Relaxed structures from a DFT study of an adlayer of CH3CH(CH2)CH3 on Al-terminated RuAl(100)

They can include metastable forms and reference structures, such as a clean host or a free molecule. Learned potentials proposed many of the starting structures, and made any amorphous part.

A slab (Al48C12H27Ru36), relaxed in rev-vdW-DF2 with the first 48 atoms held:
123
Lattice="10.7907 0 0 -4.1503 9.9606 0 0 0 27.5" pbc="T T F"
Al 0 0 6
Al 4.15 0.83 6
Al 8.3 1.66 6
Al 1.66 2.49 6
Al 5.81 3.32 6
Al -0.83 4.15 6
Al 3.32 4.98 6
Al 7.471 5.81 6
Al 0.83 6.64 6
Al 4.98 7.471 6
Al -1.66 8.3 6
Al 2.49 9.131 6
Ru 2.075 0.415 7.496
Ru 6.225 1.245 7.496
Ru -0.415 2.075 7.496
Ru 3.735 2.905 7.496
Ru 7.886 3.735 7.496
Ru 1.245 4.565 7.496
Ru 5.395 5.395 7.496
Ru -1.245 6.225 7.496
Ru 2.905 7.056 7.496
Ru 7.055 7.886 7.496
Ru 0.415 8.716 7.496
Ru 4.565 9.546 7.496
Al 0 0 8.993
Al 4.15 0.83 8.993
Al 8.3 1.66 8.993
Al 1.66 2.49 8.993
Al 5.81 3.32 8.993
Al -0.83 4.15 8.993
Al 3.32 4.98 8.993
Al 7.471 5.81 8.993
Al 0.83 6.64 8.993
Al 4.98 7.471 8.993
Al -1.66 8.3 8.993
Al 2.49 9.131 8.993
Ru 2.075 0.415 10.489
Ru 6.225 1.245 10.489
Ru -0.415 2.075 10.489
Ru 3.735 2.905 10.489
Ru 7.886 3.735 10.489
Ru 1.245 4.565 10.489
Ru 5.395 5.395 10.489
Ru -1.245 6.225 10.489
Ru 2.905 7.056 10.489
Ru 7.055 7.886 10.489
Ru 0.415 8.716 10.489
Ru 4.565 9.546 10.489
Al 4.151 0.83 11.973
Al 8.307 1.67 11.978
Al 1.66 2.493 11.985
Al 5.804 3.31 11.978
Al -0.829 4.15 11.973
Al 3.326 4.99 11.978
Al 7.47 5.813 11.985
Al 0.824 6.63 11.978
Al 4.981 7.47 11.973
Al -1.654 8.31 11.978
Al 2.49 9.133 11.985
Al 6.634 9.95 11.978
Ru 2.062 0.444 13.527
Ru 6.238 1.219 13.534
Ru -0.385 2.075 13.529
Ru 3.709 2.905 13.527
Ru 7.872 3.764 13.527
Ru 1.257 4.539 13.534
Ru 5.425 5.395 13.529
Ru -1.272 6.225 13.527
Ru 2.892 7.085 13.527
Ru 7.068 7.86 13.534
Ru 0.445 8.716 13.529
Ru 4.539 9.545 13.527
Al 4.148 0.832 14.772
Al 8.32 1.685 14.768
Al 5.793 3.298 14.778
Al -0.832 4.152 14.772
Al 3.339 5.006 14.768
Al 0.812 6.618 14.778
Al 4.978 7.472 14.772
Al -1.641 8.326 14.768
Al 6.623 9.938 14.778
Al 1.661 2.48 15.116
Al 7.471 5.801 15.116
Al 2.491 9.121 15.116
C 1.637 2.773 17.135
C 7.449 6.094 17.135
C 2.469 9.415 17.135
H 0.592 0.083 17.185
H 6.402 3.404 17.185
H 1.427 6.724 17.185
H 5.713 0.069 17.31
H 7.465 0.151 17.321
H 3.126 0.352 17.253
H 0.732 3.388 17.31
H 2.483 3.469 17.323
H 8.936 3.672 17.254
H 6.544 6.71 17.31
H -2.495 6.789 17.322
H 3.961 6.996 17.252
C 0.504 0.699 18.105
H -0.462 1.227 18.069
C 6.315 4.021 18.105
H 5.35 4.549 18.068
C 1.34 7.34 18.105
H 0.373 7.867 18.07
C 3.011 0.914 18.2
C 1.681 1.671 18.211
C 8.821 4.235 18.201
C 7.493 4.993 18.211
C 3.846 7.559 18.199
C 2.516 8.314 18.211
H 3.866 1.603 18.291
H -1.113 4.923 18.291
H 4.701 8.249 18.289
H 6.292 3.311 18.948
H 1.319 6.63 18.949
H -3.668 9.949 18.948
H 3.074 0.181 19.02
H 8.884 3.501 19.021
H 3.91 6.825 19.019
H 1.598 2.158 19.204
H 7.409 5.479 19.204
H 2.432 8.801 19.204

A slab (Al48C12H27Ru36), relaxed in rev-vdW-DF2 with the first 48 atoms held:
123
Lattice="10.7907 0 0 -4.1503 9.9606 0 0 0 27.5" pbc="T T F"
Al 0 0 6
Al 4.15 0.83 6
Al 8.3 1.66 6
Al 1.66 2.49 6
Al 5.81 3.32 6
Al -0.83 4.15 6
Al 3.32 4.98 6
Al 7.471 5.81 6
Al 0.83 6.64 6
Al 4.98 7.471 6
Al -1.66 8.3 6
Al 2.49 9.131 6
Ru 2.075 0.415 7.496
Ru 6.225 1.245 7.496
Ru -0.415 2.075 7.496
Ru 3.735 2.905 7.496
Ru 7.886 3.735 7.496
Ru 1.245 4.565 7.496
Ru 5.395 5.395 7.496
Ru -1.245 6.225 7.496
Ru 2.905 7.056 7.496
Ru 7.055 7.886 7.496
Ru 0.415 8.716 7.496
Ru 4.565 9.546 7.496
Al 0 0 8.993
Al 4.15 0.83 8.993
Al 8.3 1.66 8.993
Al 1.66 2.49 8.993
Al 5.81 3.32 8.993
Al -0.83 4.15 8.993
Al 3.32 4.98 8.993
Al 7.471 5.81 8.993
Al 0.83 6.64 8.993
Al 4.98 7.471 8.993
Al -1.66 8.3 8.993
Al 2.49 9.131 8.993
Ru 2.075 0.415 10.489
Ru 6.225 1.245 10.489
Ru -0.415 2.075 10.489
Ru 3.735 2.905 10.489
Ru 7.886 3.735 10.489
Ru 1.245 4.565 10.489
Ru 5.395 5.395 10.489
Ru -1.245 6.225 10.489
Ru 2.905 7.056 10.489
Ru 7.055 7.886 10.489
Ru 0.415 8.716 10.489
Ru 4.565 9.546 10.489
Al 0 0.001 11.976
Al 4.156 0.838 11.977
Al 8.301 1.66 11.986
Al 1.655 2.482 11.977
Al 5.81 3.32 11.976
Al -0.825 4.158 11.977
Al 3.321 4.98 11.986
Al 7.465 5.802 11.977
Al 0.83 6.64 11.976
Al 4.986 7.478 11.978
Al -1.66 8.3 11.986
Al 2.485 9.122 11.977
Ru 2.085 0.392 13.525
Ru 6.25 1.244 13.523
Ru -0.44 2.072 13.531
Ru 3.728 2.929 13.53
Ru 7.894 3.713 13.525
Ru 1.27 4.566 13.524
Ru 5.368 5.392 13.532
Ru -1.253 6.25 13.532
Ru 2.915 7.034 13.524
Ru 7.079 7.886 13.523
Ru 0.39 8.713 13.529
Ru 4.558 9.571 13.531
Al 0.001 0 14.795
Al 4.166 0.851 14.774
Al 1.646 2.469 14.77
Al 5.81 3.319 14.795
Al -0.816 4.173 14.77
Al 7.453 5.789 14.77
Al 0.83 6.64 14.796
Al 4.995 7.494 14.773
Al 2.475 9.108 14.774
Al 8.295 1.669 15.076
Al 3.31 4.982 15.076
Al -1.667 8.307 15.075
H 6.33 2.928 16.814
H 1.389 6.306 16.827
H -3.611 9.596 16.821
C 8.122 1.701 17.104
C 3.223 5.141 17.104
C -1.842 8.333 17.103
H 7.962 0.652 17.417
H 4.117 5.722 17.401
H -2.026 7.286 17.41
H 9.095 2 17.538
H 0.754 3.985 17.513
H 3.356 4.136 17.549
H -0.863 8.606 17.54
H 2.433 1.092 17.555
H 8.191 4.421 17.558
C 7.008 2.593 17.667
C 1.959 5.797 17.672
C -2.936 9.247 17.671
H 5.637 0.965 18.136
H 6.452 7.649 18.149
C 0.979 4.776 18.249
H 2.898 7.692 18.198
C 1.779 0.57 18.275
C 7.542 3.889 18.275
H 0.028 5.247 18.548
H 0.979 1.266 18.577
C 6.065 1.859 18.62
H 6.726 4.569 18.57
C 6.902 8.533 18.631
C 2.25 6.928 18.659
H 5.232 2.505 18.947
H 1.323 7.422 18.997
H 6.085 9.197 18.961
H 1.417 4.288 19.135
H 2.388 0.337 19.165
H 8.149 3.667 19.168
H 6.615 1.523 19.514
H 2.775 6.535 19.544
H -3.342 8.185 19.522

A slab (Al48C12H27Ru36), relaxed in rev-vdW-DF2 with the first 48 atoms held:
123
Lattice="10.7907 0 0 -4.1503 9.9606 0 0 0 27.5" pbc="T T F"
Al 0 0 6
Al 4.15 0.83 6
Al 8.3 1.66 6
Al 1.66 2.49 6
Al 5.81 3.32 6
Al -0.83 4.15 6
Al 3.32 4.98 6
Al 7.471 5.81 6
Al 0.83 6.64 6
Al 4.98 7.471 6
Al -1.66 8.3 6
Al 2.49 9.131 6
Ru 2.075 0.415 7.496
Ru 6.225 1.245 7.496
Ru -0.415 2.075 7.496
Ru 3.735 2.905 7.496
Ru 7.886 3.735 7.496
Ru 1.245 4.565 7.496
Ru 5.395 5.395 7.496
Ru -1.245 6.225 7.496
Ru 2.905 7.056 7.496
Ru 7.055 7.886 7.496
Ru 0.415 8.716 7.496
Ru 4.565 9.546 7.496
Al 0 0 8.993
Al 4.15 0.83 8.993
Al 8.3 1.66 8.993
Al 1.66 2.49 8.993
Al 5.81 3.32 8.993
Al -0.83 4.15 8.993
Al 3.32 4.98 8.993
Al 7.471 5.81 8.993
Al 0.83 6.64 8.993
Al 4.98 7.471 8.993
Al -1.66 8.3 8.993
Al 2.49 9.131 8.993
Ru 2.075 0.415 10.489
Ru 6.225 1.245 10.489
Ru -0.415 2.075 10.489
Ru 3.735 2.905 10.489
Ru 7.886 3.735 10.489
Ru 1.245 4.565 10.489
Ru 5.395 5.395 10.489
Ru -1.245 6.225 10.489
Ru 2.905 7.056 10.489
Ru 7.055 7.886 10.489
Ru 0.415 8.716 10.489
Ru 4.565 9.546 10.489
Al 0 0 11.976
Al 4.155 0.838 11.977
Al 8.301 1.66 11.986
Al 1.655 2.482 11.977
Al 5.81 3.321 11.976
Al -0.825 4.158 11.978
Al 3.321 4.98 11.986
Al 7.465 5.802 11.977
Al 0.83 6.641 11.976
Al 4.986 7.479 11.978
Al -1.66 8.3 11.986
Al 2.485 9.122 11.977
Ru 2.084 0.393 13.525
Ru 6.249 1.245 13.523
Ru -0.441 2.073 13.531
Ru 3.728 2.93 13.531
Ru 7.894 3.713 13.525
Ru 1.268 4.565 13.523
Ru 5.369 5.393 13.531
Ru -1.253 6.251 13.531
Ru 2.914 7.033 13.525
Ru 7.079 7.886 13.523
Ru 0.389 8.713 13.531
Ru 4.558 9.571 13.531
Al 0 -0.001 14.795
Al 4.165 0.852 14.774
Al 1.644 2.469 14.771
Al 5.81 3.319 14.795
Al -0.815 4.173 14.774
Al 7.455 5.789 14.771
Al 0.83 6.639 14.796
Al 4.995 7.493 14.774
Al 2.474 9.11 14.771
Al 8.293 1.667 15.075
Al 3.312 4.987 15.075
Al -1.668 8.307 15.075
H 6.335 2.939 16.81
H 1.361 6.27 16.805
H -3.617 9.594 16.807
C 8.127 1.71 17.105
C 3.151 5.037 17.104
C -1.831 8.355 17.104
H 7.987 0.662 17.429
H 3.023 3.99 17.436
H -1.97 7.308 17.433
H 9.099 2.028 17.527
H 4.121 5.368 17.52
H -0.859 8.676 17.524
H 2.372 1.109 17.619
H 8.176 4.428 17.599
H 3.188 7.748 17.639
C 7.003 2.59 17.666
C 2.018 5.907 17.664
C -2.956 9.235 17.665
H 0.647 4.258 18.043
H 5.634 0.949 18.091
H 6.457 7.595 18.067
C 1.714 0.557 18.312
C 7.523 3.879 18.3
C 2.528 7.187 18.324
H 0.89 1.226 18.61
C 6.049 1.838 18.595
H 6.7 4.549 18.598
C 1.053 5.139 18.567
H 1.7 7.851 18.623
C 6.871 8.479 18.58
H 5.209 2.474 18.918
H 0.207 5.768 18.888
H 6.029 9.116 18.9
H 2.307 0.316 19.21
H 8.122 3.647 19.196
H 3.117 6.943 19.224
H 6.588 1.491 19.492
H 1.579 4.778 19.466
H 7.4 8.124 19.48

A slab (Al48C12H27Ru36), relaxed in rev-vdW-DF2 with the first 48 atoms held:
123
Lattice="10.7907 0 0 -4.1503 9.9606 0 0 0 27.5" pbc="T T F"
Al 0 0 6
Al 4.15 0.83 6
Al 8.3 1.66 6
Al 1.66 2.49 6
Al 5.81 3.32 6
Al -0.83 4.15 6
Al 3.32 4.98 6
Al 7.471 5.81 6
Al 0.83 6.64 6
Al 4.98 7.471 6
Al -1.66 8.3 6
Al 2.49 9.131 6
Ru 2.075 0.415 7.496
Ru 6.225 1.245 7.496
Ru -0.415 2.075 7.496
Ru 3.735 2.905 7.496
Ru 7.886 3.735 7.496
Ru 1.245 4.565 7.496
Ru 5.395 5.395 7.496
Ru -1.245 6.225 7.496
Ru 2.905 7.056 7.496
Ru 7.055 7.886 7.496
Ru 0.415 8.716 7.496
Ru 4.565 9.546 7.496
Al 0 0 8.993
Al 4.15 0.83 8.993
Al 8.3 1.66 8.993
Al 1.66 2.49 8.993
Al 5.81 3.32 8.993
Al -0.83 4.15 8.993
Al 3.32 4.98 8.993
Al 7.471 5.81 8.993
Al 0.83 6.64 8.993
Al 4.98 7.471 8.993
Al -1.66 8.3 8.993
Al 2.49 9.131 8.993
Ru 2.075 0.415 10.489
Ru 6.225 1.245 10.489
Ru -0.415 2.075 10.489
Ru 3.735 2.905 10.489
Ru 7.886 3.735 10.489
Ru 1.245 4.565 10.489
Ru 5.395 5.395 10.489
Ru -1.245 6.225 10.489
Ru 2.905 7.056 10.489
Ru 7.055 7.886 10.489
Ru 0.415 8.716 10.489
Ru 4.565 9.546 10.489
Al 4.151 0.83 11.973
Al 8.306 1.669 11.978
Al 1.66 2.493 11.985
Al 5.803 3.309 11.978
Al -0.829 4.15 11.973
Al 3.326 4.99 11.978
Al 7.47 5.813 11.985
Al 0.823 6.629 11.978
Al 4.981 7.47 11.973
Al -1.654 8.31 11.978
Al 2.49 9.133 11.985
Al 6.634 9.95 11.978
Ru 2.061 0.444 13.526
Ru 6.237 1.219 13.534
Ru -0.386 2.075 13.529
Ru 3.708 2.905 13.528
Ru 7.872 3.764 13.526
Ru 1.257 4.539 13.535
Ru 5.425 5.395 13.529
Ru -1.272 6.225 13.528
Ru 2.891 7.084 13.526
Ru 7.067 7.859 13.535
Ru 0.444 8.715 13.529
Ru 4.538 9.545 13.528
Al 4.148 0.831 14.771
Al 8.319 1.685 14.769
Al 5.792 3.297 14.777
Al -0.833 4.152 14.771
Al 3.339 5.006 14.769
Al 0.812 6.618 14.777
Al 4.978 7.472 14.772
Al -1.641 8.326 14.768
Al 6.622 9.938 14.777
Al 1.659 2.479 15.116
Al 7.469 5.8 15.116
Al 2.489 9.12 15.116
C 1.632 2.766 17.137
C 7.443 6.09 17.136
C 2.458 9.409 17.136
H 0.546 0.086 17.174
H 6.368 3.407 17.178
H 1.395 6.721 17.176
H 5.705 0.069 17.307
H 7.458 0.137 17.33
H 3.082 0.322 17.259
H 0.737 3.397 17.309
H 2.49 3.445 17.332
H 8.903 3.651 17.259
H 6.545 6.717 17.308
H -2.492 6.773 17.329
H 3.929 6.978 17.258
H -0.499 1.25 18.042
H 5.32 4.567 18.049
H 0.342 7.874 18.049
C 0.458 0.706 18.091
C 6.279 4.027 18.095
C 1.304 7.34 18.094
C 2.966 0.881 18.208
C 1.649 1.66 18.209
C 8.787 4.212 18.207
C 7.467 4.985 18.21
C 3.811 7.538 18.206
C 2.487 8.304 18.209
H 3.832 1.554 18.311
H -1.14 4.889 18.308
H 4.671 8.22 18.305
H 6.24 3.319 18.939
H 1.27 6.63 18.938
H -3.736 9.959 18.935
H 3.007 0.142 19.024
H 8.833 3.475 19.026
H 3.862 6.801 19.024
H 1.565 2.145 19.203
H 7.383 5.471 19.204
H 2.4 8.789 19.203

A slab (Al48C16H36Ru36), relaxed in rev-vdW-DF2 with the first 48 atoms held:
136
Lattice="10.7907 0 0 -4.1503 9.9606 0 0 0 27.5" pbc="T T F"
Al 0 0 6
Al 4.15 0.83 6
Al 8.3 1.66 6
Al 1.66 2.49 6
Al 5.81 3.32 6
Al -0.83 4.15 6
Al 3.32 4.98 6
Al 7.471 5.81 6
Al 0.83 6.64 6
Al 4.98 7.471 6
Al -1.66 8.3 6
Al 2.49 9.131 6
Ru 2.075 0.415 7.496
Ru 6.225 1.245 7.496
Ru -0.415 2.075 7.496
Ru 3.735 2.905 7.496
Ru 7.886 3.735 7.496
Ru 1.245 4.565 7.496
Ru 5.395 5.395 7.496
Ru -1.245 6.225 7.496
Ru 2.905 7.056 7.496
Ru 7.055 7.886 7.496
Ru 0.415 8.716 7.496
Ru 4.565 9.546 7.496
Al 0 0 8.993
Al 4.15 0.83 8.993
Al 8.3 1.66 8.993
Al 1.66 2.49 8.993
Al 5.81 3.32 8.993
Al -0.83 4.15 8.993
Al 3.32 4.98 8.993
Al 7.471 5.81 8.993
Al 0.83 6.64 8.993
Al 4.98 7.471 8.993
Al -1.66 8.3 8.993
Al 2.49 9.131 8.993
Ru 2.075 0.415 10.489
Ru 6.225 1.245 10.489
Ru -0.415 2.075 10.489
Ru 3.735 2.905 10.489
Ru 7.886 3.735 10.489
Ru 1.245 4.565 10.489
Ru 5.395 5.395 10.489
Ru -1.245 6.225 10.489
Ru 2.905 7.056 10.489
Ru 7.055 7.886 10.489
Ru 0.415 8.716 10.489
Ru 4.565 9.546 10.489
Al 10.778 0.008 11.978
Al 4.146 0.834 11.973
Al 8.305 1.657 11.974
Al 1.672 2.482 11.977
Al 5.818 3.314 11.993
Al -0.838 4.155 11.993
Al 3.307 4.989 11.978
Al 7.466 5.814 11.973
Al 0.835 6.638 11.974
Al 4.993 7.462 11.977
Al -1.653 8.295 11.993
Al 2.482 9.135 11.993
Ru 2.068 0.381 13.525
Ru 6.225 1.245 13.52
Ru -0.408 2.108 13.529
Ru 3.762 2.924 13.528
Ru 7.885 3.735 13.52
Ru 1.216 4.545 13.525
Ru 5.388 5.361 13.525
Ru -1.245 6.225 13.52
Ru 2.912 7.088 13.529
Ru 7.083 7.905 13.528
Ru 0.415 8.716 13.52
Ru 4.536 9.526 13.525
Al 10.765 0.019 14.791
Al 4.15 0.828 14.758
Al 8.298 1.659 14.758
Al 1.687 2.474 14.791
Al 3.295 4.999 14.791
Al 7.47 5.808 14.758
Al 0.828 6.639 14.758
Al 5.008 7.454 14.791
Al 5.844 3.3 15.081
Al -0.861 4.174 15.082
Al -1.627 8.281 15.082
Al 2.459 9.154 15.082
H 8.749 0.707 17.129
H 3.081 0.882 17.133
C 5.74 3.162 17.097
C -0.952 4.029 17.098
H 1.28 5.686 17.129
H 6.404 5.86 17.134
C -1.73 8.143 17.097
C 2.37 9.008 17.097
H 5.186 2.22 17.284
H 1.041 3.195 17.326
H 9.186 3.154 17.285
H 4.197 4.676 17.318
H -2.282 7.2 17.285
H 1.717 8.132 17.285
H 4.364 8.177 17.324
H -3.275 9.656 17.317
H 6.753 2.985 17.51
H -1.51 4.895 17.507
H -0.717 7.968 17.51
H 1.81 9.873 17.508
C 0.346 3.862 17.899
C 5.078 4.293 17.895
C 3.668 8.842 17.898
C -2.393 9.274 17.895
C 8.524 0.22 18.097
C 2.714 0.485 18.099
C 1.054 5.2 18.097
C 6.037 5.464 18.1
H 9.479 0.105 18.633
H 2.233 1.319 18.633
H 2.007 5.083 18.634
H 5.557 6.298 18.634
H 3.597 0.165 18.678
H 7.884 0.911 18.67
H 6.919 5.142 18.678
H 0.415 5.893 18.669
H -0.341 2.199 19.141
H 3.801 3.017 19.128
H 2.986 7.176 19.138
H 7.122 7.997 19.128
C 0.107 3.197 19.26
C 4.549 3.814 19.253
C 3.431 8.175 19.258
C -2.922 8.795 19.252
H 1.041 3.092 19.837
H 4.089 4.635 19.828
H 4.366 8.071 19.834
H -3.383 9.616 19.827
H 5.378 3.404 19.855
H -0.591 3.807 19.858
H -2.093 8.386 19.855
H 2.732 8.783 19.857

A slab (Al48C16H36Ru36), relaxed in rev-vdW-DF2 with the first 48 atoms held:
136
Lattice="10.7907 0 0 -4.1503 9.9606 0 0 0 27.5" pbc="T T F"
Al 0 0 6
Al 4.15 0.83 6
Al 8.3 1.66 6
Al 1.66 2.49 6
Al 5.81 3.32 6
Al -0.83 4.15 6
Al 3.32 4.98 6
Al 7.471 5.81 6
Al 0.83 6.64 6
Al 4.98 7.471 6
Al -1.66 8.3 6
Al 2.49 9.131 6
Ru 2.075 0.415 7.496
Ru 6.225 1.245 7.496
Ru -0.415 2.075 7.496
Ru 3.735 2.905 7.496
Ru 7.886 3.735 7.496
Ru 1.245 4.565 7.496
Ru 5.395 5.395 7.496
Ru -1.245 6.225 7.496
Ru 2.905 7.056 7.496
Ru 7.055 7.886 7.496
Ru 0.415 8.716 7.496
Ru 4.565 9.546 7.496
Al 0 0 8.993
Al 4.15 0.83 8.993
Al 8.3 1.66 8.993
Al 1.66 2.49 8.993
Al 5.81 3.32 8.993
Al -0.83 4.15 8.993
Al 3.32 4.98 8.993
Al 7.471 5.81 8.993
Al 0.83 6.64 8.993
Al 4.98 7.471 8.993
Al -1.66 8.3 8.993
Al 2.49 9.131 8.993
Ru 2.075 0.415 10.489
Ru 6.225 1.245 10.489
Ru -0.415 2.075 10.489
Ru 3.735 2.905 10.489
Ru 7.886 3.735 10.489
Ru 1.245 4.565 10.489
Ru 5.395 5.395 10.489
Ru -1.245 6.225 10.489
Ru 2.905 7.056 10.489
Ru 7.055 7.886 10.489
Ru 0.415 8.716 10.489
Ru 4.565 9.546 10.489
Al 4.142 0.835 11.995
Al 8.285 1.668 11.975
Al 1.659 2.494 11.973
Al 5.814 3.316 11.974
Al -0.818 4.146 11.975
Al 3.328 4.975 11.992
Al 7.463 5.817 11.993
Al 0.816 6.648 11.978
Al 4.978 7.473 11.973
Al -1.656 8.298 11.977
Al 2.5 9.123 11.977
Al -4.141 9.951 11.992
Ru 2.075 0.413 13.523
Ru 6.195 1.227 13.529
Ru -0.422 2.041 13.514
Ru 3.736 2.908 13.523
Ru 7.889 3.766 13.525
Ru 1.276 4.586 13.53
Ru 5.397 5.392 13.517
Ru -1.276 6.211 13.529
Ru 2.898 7.023 13.525
Ru 7.059 7.885 13.527
Ru 0.42 8.748 13.53
Ru 4.591 9.566 13.522
Al 8.276 1.679 14.79
Al 1.658 2.488 14.756
Al 5.809 3.319 14.767
Al -0.803 4.129 14.769
Al 0.804 6.662 14.792
Al 4.981 7.47 14.75
Al -1.661 8.298 14.782
Al 2.518 9.117 14.788
Al 4.115 0.855 15.08
Al 3.357 4.967 15.086
Al 7.442 5.821 15.086
Al -4.122 9.95 15.072
C 4.014 0.669 17.092
H 0.62 2.584 17.139
C 3.32 4.833 17.104
C 7.295 5.89 17.104
H 3.841 7.568 17.121
C 6.52 9.863 17.084
H 9.163 1.467 17.228
H 6.088 2.505 17.17
H -0.768 5.453 17.201
H -0.71 9.692 17.25
H 2.817 3.865 17.307
H 6.296 6.33 17.292
H -2.145 7.577 17.31
H 5.951 8.931 17.274
H 1.914 9.959 17.344
H 1.711 6.257 17.405
H 3.372 1.469 17.512
H 4.354 4.698 17.478
H 7.233 4.859 17.511
H -3.27 9.684 17.522
C 10.007 1.056 17.846
C 5.309 0.598 17.912
C 2.638 5.928 17.935
C -2.447 6.675 17.902
C 5.9 1.99 18.133
C 0.203 2.195 18.088
C -1.192 5.843 18.144
C 3.532 7.155 18.1
H -0.267 3.044 18.608
H -0.405 6.424 18.649
H 3.021 7.961 18.647
H 1.052 1.841 18.696
H 6.858 1.954 18.674
H 5.199 2.621 18.703
H 4.449 6.891 18.653
H -1.436 4.977 18.782
H 4.486 9.789 19.025
H 6.913 7.809 19.107
H 0.576 8.828 19.112
C 9.399 0.606 19.179
H 1.524 4.568 19.238
C -2.985 7.183 19.245
C 2.217 5.418 19.319
C 0.947 9.856 19.259
H 8.933 1.446 19.72
H 10.184 0.183 19.828
H -2.231 7.778 19.787
H 4.344 0.439 19.854
H 3.106 5.076 19.875
H 1.728 6.205 19.917
H 7.525 6.327 19.883
H 1.875 9.807 19.851

A slab (Al48C16H36Ru36), relaxed in rev-vdW-DF2 with the first 48 atoms held:
136
Lattice="10.7907 0 0 -4.1503 9.9606 0 0 0 27.5" pbc="T T F"
Al 0 0 6
Al 4.15 0.83 6
Al 8.3 1.66 6
Al 1.66 2.49 6
Al 5.81 3.32 6
Al -0.83 4.15 6
Al 3.32 4.98 6
Al 7.471 5.81 6
Al 0.83 6.64 6
Al 4.98 7.471 6
Al -1.66 8.3 6
Al 2.49 9.131 6
Ru 2.075 0.415 7.496
Ru 6.225 1.245 7.496
Ru -0.415 2.075 7.496
Ru 3.735 2.905 7.496
Ru 7.886 3.735 7.496
Ru 1.245 4.565 7.496
Ru 5.395 5.395 7.496
Ru -1.245 6.225 7.496
Ru 2.905 7.056 7.496
Ru 7.055 7.886 7.496
Ru 0.415 8.716 7.496
Ru 4.565 9.546 7.496
Al 0 0 8.993
Al 4.15 0.83 8.993
Al 8.3 1.66 8.993
Al 1.66 2.49 8.993
Al 5.81 3.32 8.993
Al -0.83 4.15 8.993
Al 3.32 4.98 8.993
Al 7.471 5.81 8.993
Al 0.83 6.64 8.993
Al 4.98 7.471 8.993
Al -1.66 8.3 8.993
Al 2.49 9.131 8.993
Ru 2.075 0.415 10.489
Ru 6.225 1.245 10.489
Ru -0.415 2.075 10.489
Ru 3.735 2.905 10.489
Ru 7.886 3.735 10.489
Ru 1.245 4.565 10.489
Ru 5.395 5.395 10.489
Ru -1.245 6.225 10.489
Ru 2.905 7.056 10.489
Ru 7.055 7.886 10.489
Ru 0.415 8.716 10.489
Ru 4.565 9.546 10.489
Al 4.157 0.826 11.992
Al 8.294 1.664 11.992
Al 1.648 2.499 11.979
Al 5.804 3.323 11.973
Al -0.824 4.147 11.973
Al 3.332 4.971 11.978
Al 7.477 5.806 11.992
Al 0.824 6.645 11.992
Al 4.968 7.48 11.978
Al -1.666 8.303 11.973
Al 2.496 9.128 11.973
Al -4.138 9.951 11.979
Ru 2.102 0.433 13.527
Ru 6.226 1.245 13.517
Ru -0.442 2.057 13.527
Ru 3.727 2.87 13.53
Ru 7.886 3.735 13.515
Ru 1.253 4.6 13.53
Ru 5.422 5.413 13.527
Ru -1.245 6.225 13.517
Ru 2.878 7.037 13.527
Ru 7.047 7.851 13.53
Ru 0.415 8.716 13.515
Ru 4.574 9.581 13.53
Al 1.633 2.506 14.794
Al 5.811 3.318 14.757
Al -0.831 4.152 14.757
Al 3.348 4.965 14.794
Al 4.953 7.486 14.794
Al -1.66 8.298 14.757
Al 2.49 9.133 14.757
Al -4.122 9.945 14.794
Al 4.185 0.807 15.079
Al 8.266 1.683 15.08
Al 7.505 5.788 15.079
Al 0.795 6.663 15.079
C 4.086 0.65 17.092
C 8.36 1.843 17.093
C 7.407 5.63 17.092
C 0.89 6.824 17.093
H 4.704 3.357 17.171
H 0.274 4.116 17.171
H -2.774 8.339 17.17
H 3.604 9.093 17.169
H 9.937 0.37 17.323
H 2.514 2.129 17.311
H 8.885 2.802 17.272
H 6.88 4.671 17.271
H 2.462 5.345 17.318
H 5.831 7.106 17.316
H 1.419 7.781 17.271
H -0.592 9.652 17.271
H 5.103 0.491 17.505
H 7.342 2.001 17.503
H 8.424 5.472 17.505
H -0.127 6.984 17.503
C 9.051 0.738 17.902
C 3.395 1.757 17.897
C 1.579 5.717 17.9
C 6.714 6.736 17.899
C 4.328 2.943 18.126
C 0.646 4.53 18.127
C -3.145 7.924 18.126
C 3.97 9.509 18.126
H 5.206 2.633 18.718
H 1.145 3.71 18.666
H 3.828 3.764 18.662
H -0.234 4.84 18.715
H -2.264 7.615 18.715
H 4.47 8.691 18.668
H 7.144 8.743 18.665
H 3.086 9.817 18.71
H 2.126 0.443 19.095
H -0.486 2.06 19.108
H 5.452 5.417 19.1
H 2.843 7.033 19.102
C 9.577 1.247 19.249
C 2.857 1.251 19.24
C 2.113 6.223 19.246
C 6.181 6.228 19.244
H 10.065 0.448 19.832
H 3.685 0.85 19.849
H 2.37 2.053 19.82
H 2.599 5.422 19.826
H 7.012 5.829 19.85
H 5.693 7.028 19.824
H 8.743 1.643 19.853
H 1.283 6.623 19.852
